Relaxed structures: amorphous Y0.8Sm0.2O1.5 on GaN

The learned potential PET-MAD made the insulator by melting and quenching. DFT then relaxed each cell, the stacks only partly.

A periodic stack with two interfaces, and hydrogen caps where the channel is cut (Ga120H18N120O69Sm8Y32), relaxed in r2SCAN:
367
Lattice="9.5674 5.5237 0 -9.5674 5.5237 0 0 0 46.0496" pbc="T T T"
Ga -1.638 2.669 0.042
Ga -9.531 5.521 0.041
Ga 0.07 5.554 0.031
Ga 1.567 2.796 0.117
Ga -6.43 5.537 0.064
N 4.823 4.538 0.584
N -1.524 4.554 0.618
N 7.974 4.63 0.641
N -4.743 4.684 0.633
N 6.293 7.341 0.612
N -3.202 7.36 0.623
N -0.046 7.388 0.626
N 3.2 7.395 0.639
N -0.016 1.827 0.698
N 3.148 1.846 0.692
N 1.662 4.669 0.664
N 1.593 10.08 0.685
Ga -0.004 1.837 2.619
Ga 3.189 1.844 2.617
Ga -4.776 4.616 2.588
Ga -1.583 4.596 2.586
Ga 1.607 4.619 2.602
Ga 4.791 4.592 2.558
Ga 7.97 4.608 2.587
Ga -3.194 7.366 2.577
Ga -0.006 7.374 2.583
Ga 3.189 7.37 2.582
Ga 6.36 7.357 2.579
Ga 1.593 10.117 2.608
N 0 0 3.237
N -4.784 2.762 3.237
N -1.595 2.762 3.237
N 1.595 2.762 3.237
N 4.784 2.762 3.237
N -6.378 5.524 3.237
N -3.189 5.524 3.237
N 0 5.524 3.237
N 3.189 5.524 3.237
N 6.378 5.524 3.237
N -1.595 8.286 3.237
N 1.595 8.286 3.237
Ga 0 0 5.194
Ga -4.784 2.762 5.194
Ga -1.595 2.762 5.194
Ga 1.595 2.762 5.194
Ga 4.784 2.762 5.194
Ga -6.378 5.524 5.194
Ga -3.189 5.524 5.194
Ga 0 5.524 5.194
Ga 3.189 5.524 5.194
Ga 6.378 5.524 5.194
Ga -1.595 8.286 5.194
Ga 1.595 8.286 5.194
N -3.189 1.841 5.835
N 0 1.841 5.835
N 3.189 1.841 5.835
N -7.973 4.603 5.835
N -4.784 4.603 5.835
N -1.595 4.603 5.835
N 1.595 4.603 5.835
N 4.784 4.603 5.835
N 7.973 4.603 5.835
N -3.189 7.365 5.835
N 0 7.365 5.835
N 3.189 7.365 5.835
Ga -3.189 1.841 7.792
Ga 0 1.841 7.792
Ga 3.189 1.841 7.792
Ga -7.973 4.603 7.792
Ga -4.784 4.603 7.792
Ga -1.595 4.603 7.792
Ga 1.595 4.603 7.792
Ga 4.784 4.603 7.792
Ga 7.973 4.603 7.792
Ga -3.189 7.365 7.792
Ga 0 7.365 7.792
Ga 3.189 7.365 7.792
N 0 0 8.432
N -4.784 2.762 8.432
N -1.595 2.762 8.432
N 1.595 2.762 8.432
N 4.784 2.762 8.432
N -6.378 5.524 8.432
N -3.189 5.524 8.432
N 0 5.524 8.432
N 3.189 5.524 8.432
N 6.378 5.524 8.432
N -1.595 8.286 8.432
N 1.595 8.286 8.432
Ga 0 0 10.389
Ga -4.784 2.762 10.389
Ga -1.595 2.762 10.389
Ga 1.595 2.762 10.389
Ga 4.784 2.762 10.389
Ga -6.378 5.524 10.389
Ga -3.189 5.524 10.389
Ga 0 5.524 10.389
Ga 3.189 5.524 10.389
Ga 6.378 5.524 10.389
Ga -1.595 8.286 10.389
Ga 1.595 8.286 10.389
N -3.189 1.841 11.029
N 0 1.841 11.029
N 3.189 1.841 11.029
N -7.973 4.603 11.029
N -4.784 4.603 11.029
N -1.595 4.603 11.029
N 1.595 4.603 11.029
N 4.784 4.603 11.029
N 7.973 4.603 11.029
N -3.189 7.365 11.029
N 0 7.365 11.029
N 3.189 7.365 11.029
H -3.189 1.841 12.049
H 0 1.841 12.049
H 3.189 1.841 12.049
H -7.973 4.603 12.049
H -1.595 4.603 12.049
H 4.784 4.603 12.049
H -3.189 7.365 12.049
H 0 7.365 12.049
H 3.189 7.365 12.049
H -3.189 1.841 16.009
H 0 1.841 16.009
H 3.189 1.841 16.009
H -7.973 4.603 16.009
H -1.595 4.603 16.009
H 4.784 4.603 16.009
H -3.189 7.365 16.009
H 0 7.365 16.009
H 3.189 7.365 16.009
N -3.189 1.841 17.029
N 0 1.841 17.029
N 3.189 1.841 17.029
N -7.973 4.603 17.029
N -4.784 4.603 17.029
N -1.595 4.603 17.029
N 1.595 4.603 17.029
N 4.784 4.603 17.029
N 7.973 4.603 17.029
N -3.189 7.365 17.029
N 0 7.365 17.029
N 3.189 7.365 17.029
Ga 0 0 17.669
Ga -4.784 2.762 17.669
Ga -1.595 2.762 17.669
Ga 1.595 2.762 17.669
Ga 4.784 2.762 17.669
Ga -6.378 5.524 17.669
Ga -3.189 5.524 17.669
Ga 0 5.524 17.669
Ga 3.189 5.524 17.669
Ga 6.378 5.524 17.669
Ga -1.595 8.286 17.669
Ga 1.595 8.286 17.669
N 0 0 19.626
N -4.784 2.762 19.626
N -1.595 2.762 19.626
N 1.595 2.762 19.626
N 4.784 2.762 19.626
N -6.378 5.524 19.626
N -3.189 5.524 19.626
N 0 5.524 19.626
N 3.189 5.524 19.626
N 6.378 5.524 19.626
N -1.595 8.286 19.626
N 1.595 8.286 19.626
Ga -3.189 1.841 20.266
Ga 0 1.841 20.266
Ga 3.189 1.841 20.266
Ga -7.973 4.603 20.266
Ga -4.784 4.603 20.266
Ga -1.595 4.603 20.266
Ga 1.595 4.603 20.266
Ga 4.784 4.603 20.266
Ga 7.973 4.603 20.266
Ga -3.189 7.365 20.266
Ga 0 7.365 20.266
Ga 3.189 7.365 20.266
N -3.189 1.841 22.223
N 0 1.841 22.223
N 3.189 1.841 22.223
N -7.973 4.603 22.223
N -4.784 4.603 22.223
N -1.595 4.603 22.223
N 1.595 4.603 22.223
N 4.784 4.603 22.223
N 7.973 4.603 22.223
N -3.189 7.365 22.223
N 0 7.365 22.223
N 3.189 7.365 22.223
Ga 0 0 22.863
Ga -4.784 2.762 22.863
Ga -1.595 2.762 22.863
Ga 1.595 2.762 22.863
Ga 4.784 2.762 22.863
Ga -6.378 5.524 22.863
Ga -3.189 5.524 22.863
Ga 0 5.524 22.863
Ga 3.189 5.524 22.863
Ga 6.378 5.524 22.863
Ga -1.595 8.286 22.863
Ga 1.595 8.286 22.863
N 0 0 24.82
N -4.784 2.762 24.82
N -1.595 2.762 24.82
N 1.595 2.762 24.82
N 4.784 2.762 24.82
N -6.378 5.524 24.82
N -3.189 5.524 24.82
N 0 5.524 24.82
N 3.189 5.524 24.82
N 6.378 5.524 24.82
N -1.595 8.286 24.82
N 1.595 8.286 24.82
Ga 1.565 4.571 25.436
Ga 4.8 4.594 25.381
Ga 3.19 7.399 25.416
Ga -1.589 10.114 25.44
Ga -3.179 1.855 25.496
Ga -0.005 1.853 25.499
Ga -7.983 4.611 25.481
Ga -4.788 4.594 25.518
Ga -1.599 4.618 25.516
Ga -6.382 7.353 25.499
Ga -3.184 7.38 25.464
Ga 0.009 7.358 25.47
N 4.762 4.63 27.309
N -0.018 1.895 27.448
N 1.596 4.504 27.407
N 0.061 7.316 27.397
N 3.185 7.38 27.365
N -3.186 7.461 27.397
N -1.607 10.073 27.351
N 1.531 10.145 27.419
N -3.144 1.857 27.458
N -4.798 4.539 27.497
N -1.611 4.699 27.493
N -6.359 7.308 27.459
Ga 3.147 5.527 27.606
Ga 4.752 2.819 28.016
Ga 6.391 5.499 27.956
Ga 9.468 5.549 28.03
Ga -1.497 8.247 28.041
Ga -1.581 2.859 28.149
Ga -6.421 5.444 28.129
Ga 0.07 5.508 28.149
Ga -3.265 5.643 28.081
Ga 1.597 8.303 28.071
Ga 1.62 2.665 28.2
Ga 4.787 8.185 28.175
O 6.188 5.259 29.733
O 4.541 3.247 29.83
O 8.978 5.685 29.785
O -3.635 6.163 29.814
O 0.611 5.405 29.91
O -1.219 8.064 29.884
O 1.747 8.289 29.864
O 1.697 2.373 30.033
O -1.635 3.197 30.013
O -6.656 5.294 29.965
O 4.658 7.691 29.954
Y -3.013 8.77 30.803
Y 4.166 5.391 30.991
Y -5.705 7.028 31.048
Sm 7.306 6.737 31.097
Y -2.932 4.711 31.249
Y -8.558 5.595 31.159
Y 0.43 7.223 31.181
Y 3.379 8.777 31.431
Sm 0.446 3.639 31.482
O -4.94 5.047 32.012
O 2.591 6.675 32.067
O 6.103 4.99 32.207
O -1.105 5.438 32.21
O -0.318 1.536 32.285
O -3.49 2.731 32.264
O 1.054 9.221 32.327
O -3.971 7.658 32.417
O 3.405 4.107 32.521
O -7.168 6.623 32.692
O 0.748 3.879 33.838
Y 5.243 3.757 33.86
Y 2.397 5.461 33.999
Y -5.462 5.724 33.989
O 3.603 8.93 33.999
Y 0.828 1.552 34.247
Y -4.071 2.353 34.209
Sm -1.301 5.171 34.521
Y 1.336 9.118 34.521
O 4.654 5.887 34.627
O 0.618 6.843 34.709
O -2.221 3.141 35.079
O -3.534 5.936 35.089
O -0.234 10.714 35.071
O -7.209 5.503 35.247
O 3.812 2.729 35.351
O 6.374 3.703 35.93
O 2.561 5.465 36.362
O 0.7 2.085 36.516
O -0.641 4.98 36.745
Sm -4.191 7.295 36.735
O 0.819 8.825 36.849
Y -1.33 9.987 36.785
Sm 4.919 5.476 36.888
Y 0.78 6.578 36.86
Y -1.295 2.79 36.971
Y 2.412 3.306 37.036
Y -7.987 5.521 37.243
O 6.966 6.388 37.273
O -6.385 6.898 37.834
O 4.765 3.691 38.321
O 9.254 5.6 38.593
O -1.401 8.452 38.647
O -3.706 6.254 38.889
O 1.887 4.287 38.955
O 4.643 6.663 38.959
O -7.102 4.338 39.087
O -1.649 3.162 39.174
Y 6.904 6.496 39.596
Y -3.226 8.295 39.745
Y 0.306 9.348 39.756
Sm -5.829 6.136 39.858
Y 3.72 4.704 40.213
Y -2.676 4.828 40.193
Y 3.576 8.212 40.167
Y 0.39 3.577 40.298
O 6.134 4.689 40.807
O -4.609 4.264 40.965
O 4.146 2.679 41.102
O 1.622 8.057 41.249
O -0.902 4.952 41.491
O -2.677 1.855 41.571
O 3.884 6.556 41.606
O -2.916 7.067 41.608
O -0.407 10.01 41.657
O 1.953 4.342 41.78
O -6.806 5.762 41.825
O 0.335 2.113 41.916
Y 2.55 2.243 42.768
Y 8.373 6.156 42.779
Sm 5.884 3.546 42.904
Y 2.079 6.308 42.873
Y -1.317 6.764 43.027
Y 1.457 9.844 42.972
Y 5.363 7.079 43.127
Sm -4.741 5.294 43.168
Y -0.384 3.695 43.356
O 6.501 5.443 44.067
O -5.069 7.888 44.133
O -4.836 3.27 44.194
O -2.723 5.534 44.182
O 0.206 5.638 44.193
O 3.668 5.78 44.22
O 1.545 8.076 44.191
O -1.922 8.405 44.192
O -1.774 2.396 44.263
O -6.604 5.554 44.302
O 0.133 10.958 44.282
O 1.368 2.991 44.383
Ga -4.829 2.863 46.041
Ga -3.077 5.527 46.042
Ga 6.395 5.495 45.98
Ga 3.28 5.554 46.013
Ga -4.843 8.198 46.005
Ga -1.638 8.335 46.033
Ga 1.583 8.26 46.028

A periodic stack with two interfaces, and hydrogen caps where the channel is cut (Ga120H18N120O69Sm8Y32), relaxed in r2SCAN:
367
Lattice="9.5674 5.5237 0 -9.5674 5.5237 0 0 0 45.9509" pbc="T T T"
Ga 1.663 2.715 0.014
Ga 0.033 5.521 0.001
Ga 0.009 0.026 0.109
Ga -4.694 2.783 0.097
Ga 1.601 8.302 0.415
N -4.727 4.635 0.648
N 1.634 4.6 0.612
N 4.762 4.636 0.613
N -6.31 7.332 0.641
N -3.163 7.375 0.585
N -3.094 1.872 0.666
N 0.059 1.856 0.705
N -7.937 4.624 0.698
N -1.556 4.619 0.658
N 7.958 4.62 0.658
N 0 7.376 0.666
N 3.228 7.403 0.68
Ga -3.163 1.841 2.594
Ga 0.003 1.855 2.614
Ga -4.774 4.617 2.586
Ga -1.597 4.6 2.586
Ga 1.603 4.599 2.564
Ga 4.78 4.603 2.561
Ga 7.961 4.604 2.59
Ga -6.366 7.364 2.575
Ga -3.194 7.364 2.552
Ga -0.026 7.353 2.635
Ga 3.214 7.353 2.643
Ga -7.965 4.631 2.652
N 0 0 3.237
N -4.784 2.762 3.237
N -1.595 2.762 3.237
N 1.595 2.762 3.237
N 4.784 2.762 3.237
N -6.378 5.524 3.237
N -3.189 5.524 3.237
N 0 5.524 3.237
N 3.189 5.524 3.237
N 6.378 5.524 3.237
N -1.595 8.286 3.237
N 1.595 8.286 3.237
Ga 0 0 5.194
Ga -4.784 2.762 5.194
Ga -1.595 2.762 5.194
Ga 1.595 2.762 5.194
Ga 4.784 2.762 5.194
Ga -6.378 5.524 5.194
Ga -3.189 5.524 5.194
Ga 0 5.524 5.194
Ga 3.189 5.524 5.194
Ga 6.378 5.524 5.194
Ga -1.595 8.286 5.194
Ga 1.595 8.286 5.194
N -3.189 1.841 5.835
N 0 1.841 5.835
N 3.189 1.841 5.835
N -7.973 4.603 5.835
N -4.784 4.603 5.835
N -1.595 4.603 5.835
N 1.595 4.603 5.835
N 4.784 4.603 5.835
N 7.973 4.603 5.835
N -3.189 7.365 5.835
N 0 7.365 5.835
N 3.189 7.365 5.835
Ga -3.189 1.841 7.792
Ga 0 1.841 7.792
Ga 3.189 1.841 7.792
Ga -7.973 4.603 7.792
Ga -4.784 4.603 7.792
Ga -1.595 4.603 7.792
Ga 1.595 4.603 7.792
Ga 4.784 4.603 7.792
Ga 7.973 4.603 7.792
Ga -3.189 7.365 7.792
Ga 0 7.365 7.792
Ga 3.189 7.365 7.792
N 0 0 8.432
N -4.784 2.762 8.432
N -1.595 2.762 8.432
N 1.595 2.762 8.432
N 4.784 2.762 8.432
N -6.378 5.524 8.432
N -3.189 5.524 8.432
N 0 5.524 8.432
N 3.189 5.524 8.432
N 6.378 5.524 8.432
N -1.595 8.286 8.432
N 1.595 8.286 8.432
Ga 0 0 10.389
Ga -4.784 2.762 10.389
Ga -1.595 2.762 10.389
Ga 1.595 2.762 10.389
Ga 4.784 2.762 10.389
Ga -6.378 5.524 10.389
Ga -3.189 5.524 10.389
Ga 0 5.524 10.389
Ga 3.189 5.524 10.389
Ga 6.378 5.524 10.389
Ga -1.595 8.286 10.389
Ga 1.595 8.286 10.389
N -3.189 1.841 11.029
N 0 1.841 11.029
N 3.189 1.841 11.029
N -7.973 4.603 11.029
N -4.784 4.603 11.029
N -1.595 4.603 11.029
N 1.595 4.603 11.029
N 4.784 4.603 11.029
N 7.973 4.603 11.029
N -3.189 7.365 11.029
N 0 7.365 11.029
N 3.189 7.365 11.029
H -3.189 1.841 12.049
H 0 1.841 12.049
H 3.189 1.841 12.049
H -7.973 4.603 12.049
H -1.595 4.603 12.049
H 4.784 4.603 12.049
H -3.189 7.365 12.049
H 0 7.365 12.049
H 3.189 7.365 12.049
H -3.189 1.841 16.009
H 0 1.841 16.009
H 3.189 1.841 16.009
H -7.973 4.603 16.009
H -1.595 4.603 16.009
H 4.784 4.603 16.009
H -3.189 7.365 16.009
H 0 7.365 16.009
H 3.189 7.365 16.009
N -3.189 1.841 17.029
N 0 1.841 17.029
N 3.189 1.841 17.029
N -7.973 4.603 17.029
N -4.784 4.603 17.029
N -1.595 4.603 17.029
N 1.595 4.603 17.029
N 4.784 4.603 17.029
N 7.973 4.603 17.029
N -3.189 7.365 17.029
N 0 7.365 17.029
N 3.189 7.365 17.029
Ga 0 0 17.669
Ga -4.784 2.762 17.669
Ga -1.595 2.762 17.669
Ga 1.595 2.762 17.669
Ga 4.784 2.762 17.669
Ga -6.378 5.524 17.669
Ga -3.189 5.524 17.669
Ga 0 5.524 17.669
Ga 3.189 5.524 17.669
Ga 6.378 5.524 17.669
Ga -1.595 8.286 17.669
Ga 1.595 8.286 17.669
N 0 0 19.626
N -4.784 2.762 19.626
N -1.595 2.762 19.626
N 1.595 2.762 19.626
N 4.784 2.762 19.626
N -6.378 5.524 19.626
N -3.189 5.524 19.626
N 0 5.524 19.626
N 3.189 5.524 19.626
N 6.378 5.524 19.626
N -1.595 8.286 19.626
N 1.595 8.286 19.626
Ga -3.189 1.841 20.266
Ga 0 1.841 20.266
Ga 3.189 1.841 20.266
Ga -7.973 4.603 20.266
Ga -4.784 4.603 20.266
Ga -1.595 4.603 20.266
Ga 1.595 4.603 20.266
Ga 4.784 4.603 20.266
Ga 7.973 4.603 20.266
Ga -3.189 7.365 20.266
Ga 0 7.365 20.266
Ga 3.189 7.365 20.266
N -3.189 1.841 22.223
N 0 1.841 22.223
N 3.189 1.841 22.223
N -7.973 4.603 22.223
N -4.784 4.603 22.223
N -1.595 4.603 22.223
N 1.595 4.603 22.223
N 4.784 4.603 22.223
N 7.973 4.603 22.223
N -3.189 7.365 22.223
N 0 7.365 22.223
N 3.189 7.365 22.223
Ga 0 0 22.863
Ga -4.784 2.762 22.863
Ga -1.595 2.762 22.863
Ga 1.595 2.762 22.863
Ga 4.784 2.762 22.863
Ga -6.378 5.524 22.863
Ga -3.189 5.524 22.863
Ga 0 5.524 22.863
Ga 3.189 5.524 22.863
Ga 6.378 5.524 22.863
Ga -1.595 8.286 22.863
Ga 1.595 8.286 22.863
N 0 0 24.82
N -4.784 2.762 24.82
N -1.595 2.762 24.82
N 1.595 2.762 24.82
N 4.784 2.762 24.82
N -6.378 5.524 24.82
N -3.189 5.524 24.82
N 0 5.524 24.82
N 3.189 5.524 24.82
N 6.378 5.524 24.82
N -1.595 8.286 24.82
N 1.595 8.286 24.82
Ga 1.601 4.599 25.412
Ga 4.767 4.585 25.421
Ga 0.011 7.38 25.422
Ga -1.579 10.11 25.435
Ga 0.004 1.833 25.514
Ga 3.196 1.847 25.479
Ga -3.189 1.867 25.461
Ga -4.808 4.602 25.489
Ga -1.625 4.596 25.478
Ga -3.197 7.36 25.481
Ga 3.186 7.376 25.469
Ga 1.583 10.117 25.472
N 1.567 4.626 27.338
N 0.017 7.352 27.35
N -3.175 1.857 27.448
N 3.201 1.89 27.405
N -4.904 4.585 27.422
N 4.762 4.589 27.362
N -3.213 7.334 27.408
N 3.179 7.373 27.386
N -1.637 10.059 27.394
N 1.495 10.071 27.39
N 0.008 1.807 27.483
N -1.673 4.599 27.499
Ga 6.353 5.51 27.709
Ga -0.037 5.522 27.758
Ga 3.168 5.539 27.99
Ga -6.523 5.559 28.045
Ga 1.62 2.81 28.067
Ga -3.357 5.527 28.122
Ga -1.599 8.193 28.054
Ga -4.765 8.288 28.121
Ga 1.594 8.255 28.095
Ga 4.737 8.273 28.12
Ga -0.064 10.979 28.116
Ga -1.56 2.743 28.199
O -7.257 5.875 29.675
O 1.56 3.265 29.824
O 3.325 5.524 29.756
O -1.301 7.803 29.786
O 5.031 2.922 29.924
O 8.953 5.314 29.928
O -3.858 5.53 29.898
O 1.606 8.18 29.93
O 4.829 8.166 29.93
O -1.436 2.768 30.022
Sm 0.596 1.554 30.855
Y -3.177 3.703 31.14
Y 3.391 3.844 31.146
Y -2.98 7.224 31.148
Y -0.004 9.114 31.106
Sm 3.186 7.161 31.247
Sm -6.029 5.601 31.518
Y 6.754 5.641 31.911
O 2.53 2.024 32.048
O -1.969 5.399 32.012
O -2.027 9.08 32.107
O 1.924 5.137 32.274
O 4.697 5.563 32.254
Y -0.09 4.517 32.429
O -8.183 4.812 32.404
O -2.794 2.143 32.573
O -4.988 3.894 32.606
O -4.475 6.86 32.668
O -0.004 2.37 32.885
O 2.686 7.467 33.501
O 7.32 5.596 34.046
Y 1.906 1.855 34.121
Sm 4.897 7.573 34.076
Y -2.12 8.934 34.336
Sm -4.229 5.407 34.415
Y 1.849 9.253 34.4
Y -1.464 2.028 34.5
O 0.09 4.694 34.541
Y 2.422 5.385 34.527
O -0.141 8.215 34.468
O -6.505 5.73 34.822
O -3.017 3.499 34.99
O -2.823 7.038 35.24
O 2.566 3.355 35.496
O 4.323 5.89 35.472
O 0.362 1.411 35.66
Sm -0.66 6.32 35.834
O 3.799 8.851 35.772
O 1.512 6.223 36.327
O -2.28 9.487 36.491
O 1.305 9.607 36.738
O -4.347 5.449 36.888
O -2.165 1.442 36.963
Sm 0.857 3.383 37.029
Y 9.044 5.317 37.044
Y -6.551 5.479 37.093
Sm 5.676 5.492 37.112
Y -3.316 3.462 37.154
Y -3.79 7.585 37.205
O -1.145 4.454 37.273
Y 2.696 7.722 37.34
O 4.779 7.324 38.178
O 0.814 1.413 38.545
O -5.733 7.041 38.544
O -2.224 6.991 38.547
O 5.419 3.815 38.627
O -6.391 4.165 39.011
O 1.243 7.39 39.025
O 1.252 4.33 39.077
O -0.914 10.119 39.146
Y -1.226 5.229 39.318
O -3.111 4.089 39.352
Y -4.803 5.533 39.92
Y -2.591 8.785 39.894
Y 2.378 2.587 39.991
Y 1.155 9.309 39.964
Y -0.714 1.12 40.205
Y 5.255 7.832 40.222
Y 1.836 6.011 40.59
O -2.48 1.861 41.296
O -3.139 6.678 41.337
O 0.658 2.246 41.441
O -0.241 5.392 41.358
O -6.253 6.5 41.381
O 3.913 6.636 41.453
O 2.665 4.147 41.626
O 0.073 10.641 41.55
O -4.811 3.899 41.708
O 6.385 4.25 41.665
O 1.421 8.02 41.736
Y 4.521 4.769 42.774
Y -1.356 6.622 42.843
Y 0.764 3.914 42.923
Y -8.042 6.219 42.875
Y -2.959 3.244 43.011
Y -4.741 6.454 42.982
Y 3.237 8.072 42.955
Y 7.95 4.811 43.081
O 4.77 2.821 44.034
O -2.992 5.455 44.005
O -1.165 2.955 44.105
O -6.357 5.252 44.075
O 0.034 5.63 44.145
O 6.256 5.624 44.123
O 3.109 5.975 44.076
O -1.47 8.39 44.081
O 1.773 2.497 44.161
O -4.578 2.766 44.248
O 0.074 11 44.276
Ga -1.469 2.782 45.92
Ga 4.797 2.798 45.879
Ga -6.337 5.495 45.916
Ga -3.118 5.517 45.91
Ga 3.182 5.583 45.863
Ga 6.359 5.576 45.939
Ga -1.581 8.329 45.92
